Relaxed point defects in TiSi (Pnma)

Each is one defect in a periodic cell, named by the atoms that it adds and removes. Nearby atoms may have rearranged, and its site needn't be the most stable one. Unless it was free, the lattice is the bulk crystal's, which may come from another functional.

Ta in place of one Ti atom (Si32TaTi31), relaxed in r2SCAN:
64
Lattice="0 0 9.9795 6.5083 -7.2619 -4.9897 6.5083 7.2619 4.9897" pbc="T T T"
Ti 8.622 -4.539 -1.858
Si 6.792 -6.352 -1.761
Si 6.804 -2.717 -1.768
Si 3.544 -2.725 -0.726
Si 10.052 -2.72 -0.72
Ti 5.369 -4.535 -0.637
Ti 7.657 -2.719 0.644
Ta 1.144 0.91 0.637
Ti 7.655 0.91 0.641
Si 2.993 -0.915 0.722
Si 9.48 -0.904 0.723
Si 6.225 -4.532 1.773
Si 6.224 -0.904 1.775
Ti 4.4 -2.723 1.858
Ti 4.395 0.91 1.857
Ti 10.914 0.91 1.854
Ti 8.62 -4.538 3.14
Ti 2.113 -0.903 3.132
Ti 8.62 -0.905 3.135
Ti 8.62 2.724 3.135
Si 6.791 -6.352 3.197
Si 6.797 -2.72 3.218
Si 6.798 0.91 3.218
Si 6.797 4.539 3.217
Si 3.544 -2.722 4.27
Si 10.052 -2.717 4.263
Si 3.545 0.91 4.272
Si 10.051 0.91 4.27
Ti 5.375 -4.54 4.356
Ti 5.367 -0.906 4.351
Ti 11.878 -0.907 4.352
Ti 5.367 2.726 4.351
Ti 7.656 -2.732 5.631
Ti 1.152 0.91 5.633
Ti 7.655 0.91 5.629
Ti 7.656 4.553 5.63
Si 2.971 -0.907 5.712
Si 9.476 -0.906 5.712
Si 2.971 2.727 5.712
Si 9.476 2.726 5.712
Si 6.208 -4.523 6.782
Ti 4.402 -2.719 6.843
Si 6.228 -0.906 6.763
Ti 4.401 0.91 6.841
Ti 10.909 0.91 6.847
Si 6.228 2.726 6.762
Ti 4.402 4.539 6.843
Si 6.209 6.344 6.782
Ti 2.112 -0.904 8.129
Ti 8.624 -0.903 8.126
Ti 8.624 2.722 8.126
Si 6.797 0.91 8.206
Si 6.804 4.537 8.211
Ti 5.368 -0.909 9.34
Ti 11.883 -0.902 9.346
Si 3.56 0.91 9.254
Si 10.052 0.91 9.258
Ti 5.369 2.728 9.34
Ti 7.656 4.539 10.623
Si 2.993 2.735 10.702
Si 9.48 2.724 10.702
Si 6.224 2.724 11.754
Ti 4.4 4.543 11.838
Si 6.225 6.352 11.752
